Relaxed surfaces of NiMnO2 (R-3m)

Miller indices refer to the conventional cell with roughly a = 3.0 Å, c = 14.9 Å. A slab's termination, or an adsorbate's site, needn't be the most stable one. Unless it was free, the lattice is the bulk crystal's, which may come from another functional.

A (10-14) slab with OH added as an adsorbate (1 H, 8 Mn, 8 Ni and 17 O atoms, net moment 1 μB), relaxed in r2SCAN+U with the first 8 atoms held:
34
Lattice="-6.1189 0 0 -3.0595 -6.066 0 0 0 20.803" pbc="T T F"
O -7.652 -4.488 5.946
O -4.593 -4.487 5.945
Mn -6.127 -6.044 5.955
Mn -3.067 -6.045 5.957
Ni -6.122 -2.989 6.015
Ni -3.063 -2.989 6.015
O -4.589 -1.522 5.985
O -1.53 -1.522 5.985
Mn -7.655 -4.538 8.073
Mn -4.591 -4.529 8.077
O -6.132 -2.952 8.074
O -3.054 -2.951 8.073
Ni -4.591 -1.483 8.078
Ni -1.534 -1.483 8.083
O -6.131 -0.032 8.114
O -3.05 -0.029 8.116
Ni -6.146 -6.039 10.214
Ni -3.069 -6.045 10.213
O -7.671 -4.553 10.204
O -4.583 -4.563 10.211
Mn -6.115 -2.988 10.215
Mn -3.071 -2.985 10.233
O -4.592 -1.44 10.173
O -1.534 -1.438 10.322
O -3.186 -6.052 12.26
O -6.246 -5.962 12.252
Ni -4.651 -4.618 12.274
Ni -7.612 -4.477 12.265
O -5.971 -3.095 12.297
O -2.862 -2.92 12.344
Mn -4.603 -1.478 12.374
Mn -1.527 -1.452 12.418
O -1.441 -1.364 14.224
H -1.963 -2.063 14.632

A (10-14) slab with O added as an adsorbate (8 Mn, 8 Ni and 17 O atoms, net moment 2 μB), relaxed in r2SCAN+U with the first 8 atoms held:
33
Lattice="-6.1189 0 0 -3.0595 -6.066 0 0 0 20.803" pbc="T T F"
O -7.652 -4.488 5.946
O -4.593 -4.487 5.945
Mn -6.127 -6.044 5.955
Mn -3.067 -6.045 5.957
Ni -6.122 -2.989 6.015
Ni -3.063 -2.989 6.015
O -4.589 -1.522 5.985
O -1.53 -1.522 5.985
Mn -7.652 -4.537 8.085
Mn -4.593 -4.53 8.084
O -6.122 -2.964 8.069
O -3.062 -2.964 8.069
Ni -4.592 -1.478 8.08
Ni -1.533 -1.479 8.079
O -6.121 -0.013 8.114
O -3.063 -0.013 8.114
Ni -6.111 -6.061 10.217
Ni -3.074 -6.06 10.218
Mn -6.132 -2.968 10.201
Mn -3.053 -2.967 10.2
O -4.593 -1.439 10.192
O -1.533 -1.442 10.185
O -7.651 -4.587 10.262
O -4.592 -4.539 10.257
Ni -4.595 -4.611 12.295
Ni -7.654 -4.458 12.293
O -6.218 -2.946 12.31
O -2.961 -2.938 12.31
O -2.971 -0.024 12.265
O -0.091 -0.017 12.265
Mn -4.596 -1.48 12.394
Mn -1.537 -1.473 12.534
O -1.528 -1.422 14.16

A (10-14) slab with O added as an adsorbate (8 Mn, 8 Ni and 17 O atoms), relaxed in r2SCAN+U with the first 8 atoms held:
33
Lattice="-6.1189 0 0 -3.0595 -6.066 0 0 0 20.803" pbc="T T F"
O -7.652 -4.488 5.946
O -4.593 -4.487 5.945
Mn -6.127 -6.044 5.955
Mn -3.067 -6.045 5.957
Ni -6.122 -2.989 6.015
Ni -3.063 -2.989 6.015
O -4.589 -1.522 5.985
O -1.53 -1.522 5.985
Mn -7.657 -4.535 8.075
Mn -4.588 -4.536 8.075
O -6.122 -2.954 8.055
O -3.062 -2.955 8.082
Ni -4.587 -1.482 8.086
Ni -1.537 -1.482 8.086
O -6.122 -0.029 8.115
O -3.062 -0.026 8.123
Ni -6.122 -6.052 10.226
Ni -3.062 -6.038 10.213
O -7.633 -4.551 10.212
O -4.611 -4.551 10.212
Mn -6.122 -2.973 10.16
O -4.612 -1.446 10.225
O -1.514 -1.446 10.226
Mn -3.063 -2.975 10.26
O -6.123 -6.024 12.313
O -3.063 -5.908 12.261
Ni -7.709 -4.572 12.281
Ni -4.535 -4.571 12.28
O -6.123 -3.366 12.335
O -3.062 -3.019 12.358
Mn -4.55 -1.391 12.469
Mn -1.574 -1.392 12.467
O -6.122 -2.333 13.421

A (10-14) slab with O added as an adsorbate (8 Mn, 8 Ni and 17 O atoms, net moment 0.9 μB), relaxed in r2SCAN+U with the first 8 atoms held:
33
Lattice="-6.1189 0 0 -3.0595 -6.066 0 0 0 20.803" pbc="T T F"
O -7.652 -4.488 5.946
O -4.593 -4.487 5.945
Mn -6.127 -6.044 5.955
Mn -3.067 -6.045 5.957
Ni -6.122 -2.989 6.015
Ni -3.063 -2.989 6.015
O -4.589 -1.522 5.985
O -1.53 -1.522 5.985
Mn -7.649 -4.546 8.069
Mn -4.596 -4.54 8.07
O -6.127 -2.954 8.091
O -3.057 -2.953 8.112
Ni -4.594 -1.478 8.078
Ni -1.53 -1.478 8.09
O -6.128 -0.027 8.105
O -3.055 -0.027 8.102
Ni -6.123 -6.041 10.206
Ni -3.064 -6.048 10.21
O -7.659 -4.535 10.184
O -4.582 -4.534 10.185
Mn -6.125 -2.97 10.209
Mn -3.063 -2.973 10.201
O -1.543 -1.453 10.236
O -4.584 -1.449 10.156
O -6.131 -5.979 12.234
O -3.061 -5.977 12.24
O -6.107 -3.024 12.225
O -3.064 -3.02 12.184
Ni -7.649 -4.504 12.25
Ni -4.597 -4.546 12.252
Mn -4.612 -1.445 12.399
Mn -1.548 -1.44 12.515
O -1.572 -1.484 14.137

A (10-14) slab with O added as an adsorbate (8 Mn, 8 Ni and 17 O atoms, net moment 2 μB), relaxed in r2SCAN+U with the first 8 atoms held:
33
Lattice="-6.1189 0 0 -3.0595 -6.066 0 0 0 20.803" pbc="T T F"
O -7.652 -4.488 5.946
O -4.593 -4.487 5.945
Mn -6.127 -6.044 5.955
Mn -3.067 -6.045 5.957
Ni -6.122 -2.989 6.015
Ni -3.063 -2.989 6.015
O -4.589 -1.522 5.985
O -1.53 -1.522 5.985
Mn -7.651 -4.537 8.077
Mn -4.593 -4.531 8.077
O -6.124 -2.957 8.072
O -3.059 -2.956 8.068
Ni -4.597 -1.48 8.08
Ni -1.53 -1.481 8.088
O -6.126 -0.022 8.114
O -3.06 -0.023 8.115
Ni -6.112 -6.063 10.207
Ni -3.067 -6.039 10.221
O -7.632 -4.566 10.22
O -4.575 -4.552 10.221
Mn -6.138 -2.976 10.219
Mn -3.062 -2.967 10.194
O -4.597 -1.437 10.193
O -1.528 -1.437 10.244
O -3.023 -5.892 12.27
Ni -4.601 -4.591 12.274
Ni -7.649 -4.477 12.272
O -6.049 -3.15 12.317
O -2.944 -2.915 12.309
O -2.998 -0.031 12.269
Mn -4.831 -1.477 12.375
Mn -1.815 -1.458 12.615
O -1.502 -1.409 14.178

A (10-14) slab with O2H added as an adsorbate (1 H, 8 Mn, 8 Ni and 18 O atoms, net moment 1 μB), relaxed in r2SCAN+U with the first 8 atoms held:
35
Lattice="-6.1189 0 0 -3.0595 -6.066 0 0 0 20.803" pbc="T T F"
O -7.652 -4.488 5.946
O -4.593 -4.487 5.945
Mn -6.127 -6.044 5.955
Mn -3.067 -6.045 5.957
Ni -6.122 -2.989 6.015
Ni -3.063 -2.989 6.015
O -4.589 -1.522 5.985
O -1.53 -1.522 5.985
Mn -7.655 -4.539 8.074
Mn -4.59 -4.531 8.074
O -6.134 -2.95 8.069
O -3.055 -2.951 8.075
Ni -4.588 -1.482 8.084
Ni -1.538 -1.48 8.081
O -6.129 -0.033 8.111
O -3.052 -0.028 8.12
Ni -6.155 -6.046 10.235
Ni -3.062 -6.044 10.206
O -7.671 -4.555 10.206
O -4.587 -4.568 10.197
Mn -6.101 -2.985 10.189
Mn -3.072 -2.98 10.243
O -4.59 -1.438 10.187
O -1.537 -1.43 10.313
O -3.216 -6.03 12.242
O -6.242 -5.965 12.3
Ni -4.668 -4.615 12.253
Ni -7.605 -4.465 12.265
O -5.987 -3.113 12.253
O -2.851 -2.896 12.345
Mn -1.449 -1.469 12.381
Mn -4.568 -1.51 12.485
O -1.187 -1.563 14.225
O -5.896 -1.413 14.517
H -5.871 -0.485 14.795

A (10-14) slab with O2H added as an adsorbate (1 H, 8 Mn, 8 Ni and 18 O atoms, net moment 1 μB), relaxed in r2SCAN+U with the first 8 atoms held:
35
Lattice="-6.1189 0 0 -3.0595 -6.066 0 0 0 20.803" pbc="T T F"
O -7.652 -4.488 5.946
O -4.593 -4.487 5.945
Mn -6.127 -6.044 5.955
Mn -3.067 -6.045 5.957
Ni -6.122 -2.989 6.015
Ni -3.063 -2.989 6.015
O -4.589 -1.522 5.985
O -1.53 -1.522 5.985
Mn -7.655 -4.541 8.072
Mn -4.592 -4.532 8.075
O -6.133 -2.948 8.068
O -3.053 -2.95 8.077
Ni -4.589 -1.48 8.085
Ni -1.537 -1.481 8.078
O -6.135 -0.035 8.113
O -3.051 -0.031 8.121
Ni -6.136 -6.045 10.236
Ni -3.053 -6.036 10.213
O -7.657 -4.559 10.197
O -4.592 -4.565 10.202
Mn -6.111 -2.991 10.188
Mn -3.078 -2.981 10.236
O -4.592 -1.434 10.188
O -1.539 -1.433 10.337
O -6.116 -6.007 12.302
O -3.086 -5.966 12.253
Ni -7.653 -4.505 12.257
Ni -4.606 -4.539 12.259
O -6.14 -3.046 12.255
O -3.047 -3.009 12.333
Mn -1.468 -1.464 12.379
Mn -4.586 -1.488 12.455
O -1.284 -1.495 14.215
O -6.006 -1.425 14.562
H -5.935 -0.494 14.82

A (10-14) slab with O2H added as an adsorbate (1 H, 8 Mn, 8 Ni and 18 O atoms, net moment 1 μB), relaxed in r2SCAN+U with the first 8 atoms held:
35
Lattice="-6.1189 0 0 -3.0595 -6.066 0 0 0 20.803" pbc="T T F"
O -7.652 -4.488 5.946
O -4.593 -4.487 5.945
Mn -6.127 -6.044 5.955
Mn -3.067 -6.045 5.957
Ni -6.122 -2.989 6.015
Ni -3.063 -2.989 6.015
O -4.589 -1.522 5.985
O -1.53 -1.522 5.985
Mn -7.652 -4.537 8.095
Mn -4.594 -4.536 8.08
O -6.122 -2.966 8.071
O -3.063 -2.966 8.069
Ni -4.593 -1.472 8.069
Ni -1.533 -1.475 8.086
O -3.06 -0.009 8.119
O -0.006 -0.009 8.117
O -4.594 -1.416 10.136
O -4.595 -4.602 10.247
Mn -6.142 -2.976 10.196
Mn -3.043 -2.975 10.186
O -1.534 -1.447 10.195
Ni -3.059 0 10.239
Ni -0.009 -0.002 10.233
O -7.652 -4.561 10.314
Ni -4.577 -4.487 12.252
O -5.908 -2.92 12.276
O -3.263 -2.906 12.258
Mn -4.592 -1.478 12.31
O -6.021 -0.051 12.335
O -3.182 -0.046 12.349
Ni -7.659 -4.531 12.389
Mn -1.532 -1.519 12.68
O -7.768 -3.884 14.324
O -1.554 -2.418 14.469
H -7.04 -4.159 14.898

A (10-14) slab with O2H added as an adsorbate (1 H, 8 Mn, 8 Ni and 18 O atoms, net moment 1 μB), relaxed in r2SCAN+U with the first 8 atoms held:
35
Lattice="-6.1189 0 0 -3.0595 -6.066 0 0 0 20.803" pbc="T T F"
O -7.652 -4.488 5.946
O -4.593 -4.487 5.945
Mn -6.127 -6.044 5.955
Mn -3.067 -6.045 5.957
Ni -6.122 -2.989 6.015
Ni -3.063 -2.989 6.015
O -4.589 -1.522 5.985
O -1.53 -1.522 5.985
Mn -7.635 -4.551 8.084
Mn -4.603 -4.548 8.065
O -6.117 -2.955 8.071
Ni -4.598 -1.474 8.079
Ni -1.521 -1.474 8.082
O -6.118 -0.023 8.105
O -3.059 -0.023 8.103
O -3.06 -2.962 8.16
O -4.544 -1.45 10.142
O -1.58 -1.469 10.143
Ni -6.109 -6.044 10.234
Ni -3.067 -6.041 10.226
O -7.686 -4.518 10.205
O -4.544 -4.522 10.163
Mn -6.138 -2.963 10.228
Mn -3.049 -2.969 10.171
O -3.093 -3.003 11.999
Ni -4.596 -4.526 12.218
O -6.011 -2.996 12.25
O -3.07 -5.964 12.267
O -6.129 -5.949 12.283
Ni -7.644 -4.438 12.357
Mn -4.584 -1.403 12.353
Mn -1.497 -1.447 12.67
O -7.944 -3.808 14.306
O -1.874 -2.335 14.421
H -7.235 -4.006 14.93

A (10-14) slab with O2H added as an adsorbate (1 H, 8 Mn, 8 Ni and 18 O atoms, net moment 1 μB), relaxed in r2SCAN+U with the first 8 atoms held:
35
Lattice="-6.1189 0 0 -3.0595 -6.066 0 0 0 20.803" pbc="T T F"
O -7.652 -4.488 5.946
O -4.593 -4.487 5.945
Mn -6.127 -6.044 5.955
Mn -3.067 -6.045 5.957
Ni -6.122 -2.989 6.015
Ni -3.063 -2.989 6.015
O -4.589 -1.522 5.985
O -1.53 -1.522 5.985
Mn -7.65 -4.533 8.068
Mn -4.595 -4.525 8.089
O -6.13 -2.951 8.073
O -3.052 -2.955 8.075
Ni -4.593 -1.488 8.075
Ni -1.534 -1.489 8.082
O -3.052 -0.029 8.115
O -0.019 -0.029 8.114
Ni -9.152 -6.037 10.193
Ni -6.117 -6.042 10.202
O -7.624 -4.541 10.195
Mn -6.107 -2.995 10.248
Mn -3.079 -2.998 10.239
O -4.593 -1.453 10.161
O -4.596 -4.552 10.256
O -1.54 -1.444 10.317
O -9.003 -5.962 12.194
O -2.957 -0.027 12.237
Ni -7.689 -4.452 12.253
Ni -4.482 -4.686 12.383
O -3.19 -3.072 12.351
O -6.364 -2.877 12.366
Mn -4.619 -1.51 12.358
Mn -1.562 -1.411 12.389
O -1.363 -0.997 14.215
O -4.463 -5.616 14.403
H -5.338 -5.518 14.803

A (10-14) slab with OH added as an adsorbate (1 H, 8 Mn, 8 Ni and 17 O atoms, net moment 1 μB), relaxed in r2SCAN+U with the first 8 atoms held:
34
Lattice="-6.1189 0 0 -3.0595 -6.066 0 0 0 20.803" pbc="T T F"
O -7.652 -4.488 5.946
O -4.593 -4.487 5.945
Mn -6.127 -6.044 5.955
Mn -3.067 -6.045 5.957
Ni -6.122 -2.989 6.015
Ni -3.063 -2.989 6.015
O -4.589 -1.522 5.985
O -1.53 -1.522 5.985
Mn -7.653 -4.521 8.103
Mn -4.592 -4.527 8.074
O -6.12 -2.969 8.073
O -3.064 -2.968 8.075
Ni -4.592 -1.487 8.088
Ni -1.534 -1.489 8.061
O -6.113 -0.006 8.117
O -3.071 -0.006 8.109
O -1.541 -1.469 10.112
Ni -6.132 -6.064 10.187
O -4.584 -4.536 10.231
Mn -6.108 -2.974 10.245
O -4.594 -1.444 10.198
Ni -6.113 -0.003 10.204
Mn -3.072 -2.981 10.255
O -7.649 -4.556 10.36
O -2.851 -0.074 12.197
O -0.268 -0.141 12.229
Ni -4.552 -4.594 12.252
Mn -1.565 -1.532 12.28
O -6.233 -2.892 12.397
O -2.992 -2.928 12.412
Ni -7.549 -4.504 12.469
Mn -4.605 -1.267 12.69
O -7.589 -5.673 14.065
H -8.355 -5.538 14.628

A (10-14) slab with O added as an adsorbate (8 Mn, 8 Ni and 17 O atoms), relaxed in r2SCAN+U with the first 8 atoms held:
33
Lattice="-6.1189 0 0 -3.0595 -6.066 0 0 0 20.803" pbc="T T F"
O -7.652 -4.488 5.946
O -4.593 -4.487 5.945
Mn -6.127 -6.044 5.955
Mn -3.067 -6.045 5.957
Ni -6.122 -2.989 6.015
Ni -3.063 -2.989 6.015
O -4.589 -1.522 5.985
O -1.53 -1.522 5.985
Mn -7.653 -4.517 8.102
Mn -4.594 -4.524 8.076
O -6.119 -2.96 8.075
O -3.067 -2.961 8.075
Ni -4.593 -1.478 8.088
Ni -1.534 -1.481 8.063
O -6.115 -0.002 8.119
O -3.071 -0.002 8.118
O -1.534 -1.456 10.117
Ni -6.129 -6.055 10.204
Ni -3.058 -6.054 10.205
O -4.593 -4.53 10.241
Mn -6.11 -2.965 10.24
Mn -3.076 -2.966 10.24
O -4.594 -1.429 10.207
O -7.652 -4.545 10.341
O -2.817 -0.1 12.239
O -0.255 -0.101 12.238
Ni -4.593 -4.579 12.27
Mn -1.536 -1.527 12.298
Ni -7.651 -4.457 12.441
O -6.216 -2.909 12.383
O -2.974 -2.911 12.385
Mn -4.596 -1.267 12.648
O -7.664 -5.644 13.97

A (10-14) slab with O added as an adsorbate (8 Mn, 8 Ni and 17 O atoms, net moment 1 μB), relaxed in r2SCAN+U with the first 8 atoms held:
33
Lattice="-6.1189 0 0 -3.0595 -6.066 0 0 0 20.803" pbc="T T F"
O -7.652 -4.488 5.946
O -4.593 -4.487 5.945
Mn -6.127 -6.044 5.955
Mn -3.067 -6.045 5.957
Ni -6.122 -2.989 6.015
Ni -3.063 -2.989 6.015
O -4.589 -1.522 5.985
O -1.53 -1.522 5.985
Mn -7.652 -4.54 8.087
Mn -4.593 -4.539 8.069
O -6.12 -2.96 8.102
O -3.065 -2.96 8.102
Ni -4.592 -1.478 8.078
Ni -1.533 -1.479 8.076
O -6.123 -0.018 8.106
O -3.062 -0.018 8.106
Ni -6.126 -6.037 10.206
Ni -3.059 -6.037 10.206
O -4.592 -4.538 10.204
Mn -6.129 -2.991 10.213
Mn -3.056 -2.991 10.213
O -1.533 -1.457 10.151
O -4.593 -1.444 10.151
O -7.652 -4.53 10.251
O -6.068 -2.951 12.233
O -3.117 -2.951 12.234
O -6.07 -6.045 12.25
O -3.115 -6.045 12.25
Ni -4.592 -4.532 12.266
Mn -1.533 -1.477 12.351
Mn -4.592 -1.412 12.356
Ni -7.652 -4.523 12.457
O -7.653 -4.515 14.261

A (10-14) slab with O2H added as an adsorbate (1 H, 8 Mn, 8 Ni and 18 O atoms, net moment 1 μB), relaxed in r2SCAN+U with the first 8 atoms held:
35
Lattice="-6.1189 0 0 -3.0595 -6.066 0 0 0 20.803" pbc="T T F"
O -7.652 -4.488 5.946
O -4.593 -4.487 5.945
Mn -6.127 -6.044 5.955
Mn -3.067 -6.045 5.957
Ni -6.122 -2.989 6.015
Ni -3.063 -2.989 6.015
O -4.589 -1.522 5.985
O -1.53 -1.522 5.985
Mn -7.673 -4.546 8.074
Mn -4.573 -4.543 8.083
O -6.118 -2.965 8.145
O -3.066 -2.954 8.069
Ni -4.588 -1.482 8.076
Ni -1.55 -1.479 8.083
O -6.123 -0.027 8.113
O -3.069 -0.018 8.101
O -4.718 -1.527 10.139
O -1.565 -1.431 10.146
Ni -6.093 -6.017 10.192
O -4.528 -4.569 10.221
O -7.52 -4.448 10.197
Mn -6.113 -2.982 10.163
Ni -3.081 -6.055 10.252
Mn -3.047 -3.015 10.28
O -6.099 -2.952 12.004
O -6.108 -6.031 12.192
O -3.062 -6.016 12.311
O -3.093 -2.966 12.341
Ni -4.643 -4.52 12.376
Mn -1.552 -1.475 12.377
Mn -4.572 -1.424 12.369
Ni -7.581 -4.522 12.465
O -6.976 -4.198 14.288
O -5.488 -4.213 14.285
H -5.325 -4.895 14.946

A (10-14) slab with O2H added as an adsorbate (1 H, 8 Mn, 8 Ni and 18 O atoms, net moment 1 μB), relaxed in r2SCAN+U with the first 8 atoms held:
35
Lattice="-6.1189 0 0 -3.0595 -6.066 0 0 0 20.803" pbc="T T F"
O -7.652 -4.488 5.946
O -4.593 -4.487 5.945
Mn -6.127 -6.044 5.955
Mn -3.067 -6.045 5.957
Ni -6.122 -2.989 6.015
Ni -3.063 -2.989 6.015
O -4.589 -1.522 5.985
O -1.53 -1.522 5.985
Mn -7.672 -4.547 8.08
Mn -4.572 -4.546 8.077
O -3.064 -2.953 8.07
Ni -4.581 -1.478 8.078
Ni -1.545 -1.479 8.08
O -6.124 -0.025 8.11
O -3.062 -0.02 8.1
O -6.12 -2.967 8.155
O -4.65 -1.469 10.136
O -1.494 -1.464 10.141
Ni -6.118 -6.031 10.19
Ni -3.067 -6.031 10.246
O -7.607 -4.506 10.207
O -4.61 -4.521 10.207
Mn -6.118 -2.978 10.155
Mn -3.055 -3.009 10.275
O -6.106 -2.944 11.983
O -6.105 -6.029 12.193
O -3.081 -6.007 12.309
O -3.098 -2.956 12.332
Ni -7.594 -4.515 12.445
Ni -4.654 -4.511 12.375
Mn -1.555 -1.465 12.373
Mn -4.575 -1.41 12.36
O -6.988 -4.171 14.266
O -5.5 -4.184 14.271
H -5.34 -4.853 14.948

A (10-14) slab with O2H added as an adsorbate (1 H, 8 Mn, 8 Ni and 18 O atoms, net moment 1 μB), relaxed in r2SCAN+U with the first 8 atoms held:
35
Lattice="-6.1189 0 0 -3.0595 -6.066 0 0 0 20.803" pbc="T T F"
O -7.652 -4.488 5.946
O -4.593 -4.487 5.945
Mn -6.127 -6.044 5.955
Mn -3.067 -6.045 5.957
Ni -6.122 -2.989 6.015
Ni -3.063 -2.989 6.015
O -4.589 -1.522 5.985
O -1.53 -1.522 5.985
Mn -7.673 -4.545 8.082
Mn -4.57 -4.544 8.077
O -3.063 -2.953 8.068
Ni -4.58 -1.48 8.077
Ni -1.543 -1.482 8.08
O -6.123 -0.024 8.109
O -3.059 -0.019 8.096
O -6.12 -2.969 8.161
O -4.636 -1.463 10.133
O -1.48 -1.475 10.141
Ni -6.121 -6.032 10.177
Ni -3.063 -6.032 10.242
O -7.628 -4.513 10.211
O -4.621 -4.509 10.208
Mn -6.118 -2.98 10.167
Mn -3.055 -3.005 10.287
O -6.112 -2.952 12.002
O -6.109 -6.037 12.161
O -3.079 -6.015 12.298
Mn -4.575 -1.402 12.345
Ni -7.589 -4.524 12.442
Ni -4.654 -4.524 12.377
O -3.103 -2.958 12.355
Mn -1.556 -1.459 12.385
O -5.494 -4.54 14.286
O -6.96 -4.269 14.277
H -5.211 -3.887 14.939

A (10-14) slab with O2H added as an adsorbate (1 H, 8 Mn, 8 Ni and 18 O atoms, net moment 1 μB), relaxed in r2SCAN+U with the first 8 atoms held:
35
Lattice="-6.1189 0 0 -3.0595 -6.066 0 0 0 20.803" pbc="T T F"
O -7.652 -4.488 5.946
O -4.593 -4.487 5.945
Mn -6.127 -6.044 5.955
Mn -3.067 -6.045 5.957
Ni -6.122 -2.989 6.015
Ni -3.063 -2.989 6.015
O -4.589 -1.522 5.985
O -1.53 -1.522 5.985
Mn -7.659 -4.53 8.092
Mn -4.586 -4.53 8.089
O -6.123 -2.972 8.066
O -3.059 -2.967 8.08
Ni -4.59 -1.48 8.069
Ni -1.534 -1.484 8.081
O -3.059 -0.001 8.11
O -0.006 -0.006 8.126
O -4.594 -1.436 10.122
Ni -6.115 -6.065 10.185
Ni -3.054 -6.045 10.246
Mn -6.122 -3.004 10.184
O -1.531 -1.464 10.17
O -4.578 -4.578 10.32
O -7.654 -4.547 10.347
Mn -3.068 -3.015 10.267
O -3.101 -0.156 12.207
O -6.008 -2.807 12.281
Mn -4.605 -1.44 12.314
O -6.015 -0.048 12.323
Ni -7.488 -4.615 12.425
Ni -4.677 -4.476 12.409
O -3.287 -2.853 12.39
Mn -1.542 -1.515 12.36
O -5.536 -4.659 14.322
O -7.02 -4.592 14.25
H -5.369 -3.892 14.885

A (10-14) slab with O2H added as an adsorbate (1 H, 8 Mn, 8 Ni and 18 O atoms, net moment 1 μB), relaxed in r2SCAN+U with the first 8 atoms held:
35
Lattice="-6.1189 0 0 -3.0595 -6.066 0 0 0 20.803" pbc="T T F"
O -7.652 -4.488 5.946
O -4.593 -4.487 5.945
Mn -6.127 -6.044 5.955
Mn -3.067 -6.045 5.957
Ni -6.122 -2.989 6.015
Ni -3.063 -2.989 6.015
O -4.589 -1.522 5.985
O -1.53 -1.522 5.985
Mn -4.609 -4.55 8.084
Mn -7.641 -4.547 8.066
O -6.128 -2.955 8.073
Ni -4.603 -1.476 8.083
Ni -1.527 -1.473 8.076
O -6.121 -0.023 8.106
O -3.068 -0.021 8.104
O -3.063 -2.96 8.158
O -1.582 -1.451 10.131
Ni -6.13 -6.04 10.229
Ni -3.058 -6.033 10.221
O -7.695 -4.519 10.175
O -4.55 -4.515 10.21
Mn -6.107 -2.98 10.228
Mn -3.07 -2.974 10.173
O -4.55 -1.47 10.153
O -3.027 -2.973 12.003
Ni -7.651 -4.526 12.246
O -9.14 -5.991 12.257
O -6.132 -5.984 12.275
O -6.238 -2.975 12.254
Mn -1.52 -1.385 12.333
Ni -4.603 -4.455 12.425
Mn -4.619 -1.47 12.533
O -4.3 -4.035 14.286
O -4.306 -2.555 14.408
H -4.899 -2.448 15.161

A (10-14) slab with O2H added as an adsorbate (1 H, 8 Mn, 8 Ni and 18 O atoms, net moment 1 μB), relaxed in r2SCAN+U with the first 8 atoms held:
35
Lattice="-6.1189 0 0 -3.0595 -6.066 0 0 0 20.803" pbc="T T F"
O -7.652 -4.488 5.946
O -4.593 -4.487 5.945
Mn -6.127 -6.044 5.955
Mn -3.067 -6.045 5.957
Ni -6.122 -2.989 6.015
Ni -3.063 -2.989 6.015
O -4.589 -1.522 5.985
O -1.53 -1.522 5.985
Mn -7.659 -4.532 8.093
Mn -4.586 -4.53 8.089
O -6.123 -2.97 8.067
O -3.062 -2.966 8.079
Ni -4.589 -1.478 8.069
Ni -1.536 -1.484 8.082
O -3.056 -0.003 8.111
O -0.011 -0.009 8.127
O -4.588 -1.438 10.119
Ni -6.123 -6.06 10.189
Ni -3.05 -6.047 10.243
Mn -6.127 -3.005 10.18
O -1.533 -1.459 10.183
O -4.584 -4.581 10.334
O -7.661 -4.549 10.327
Mn -3.064 -3.02 10.261
O -3.129 -0.132 12.219
O -5.983 -2.787 12.264
Mn -4.585 -1.464 12.313
O -5.974 -0.069 12.327
Ni -4.729 -4.45 12.414
O -3.261 -2.884 12.393
Mn -1.527 -1.493 12.362
Ni -7.578 -4.654 12.472
O -5.533 -4.635 14.319
O -7.011 -4.473 14.304
H -5.301 -3.908 14.912

A (10-14) slab (8 Mn, 8 Ni and 16 O atoms), relaxed in r2SCAN+U with the first 8 atoms held:
32
Lattice="-6.1189 0 0 -3.0595 -6.066 0 0 0 20.803" pbc="T T F"
O -7.652 -4.488 5.946
O -4.593 -4.487 5.945
Mn -6.127 -6.044 5.955
Mn -3.067 -6.045 5.957
Ni -6.122 -2.989 6.015
Ni -3.063 -2.989 6.015
O -4.589 -1.522 5.985
O -1.53 -1.522 5.985
Mn -7.652 -4.533 8.075
Mn -4.593 -4.533 8.075
O -6.122 -2.96 8.074
O -3.062 -2.96 8.074
Ni -4.592 -1.482 8.081
Ni -1.533 -1.482 8.08
O -6.122 -0.019 8.119
O -3.062 -0.019 8.118
Ni -6.122 -6.038 10.222
Ni -3.062 -6.039 10.223
O -7.652 -4.56 10.23
O -4.592 -4.561 10.23
Mn -6.122 -2.988 10.228
Mn -3.062 -2.989 10.227
O -4.592 -1.435 10.186
O -1.533 -1.435 10.186
O -6.12 -5.997 12.319
O -3.061 -5.998 12.319
Ni -7.651 -4.531 12.29
Ni -4.592 -4.533 12.289
Mn -4.59 -1.476 12.345
Mn -1.534 -1.476 12.346
O -6.123 -3.032 12.358
O -3.063 -3.033 12.358
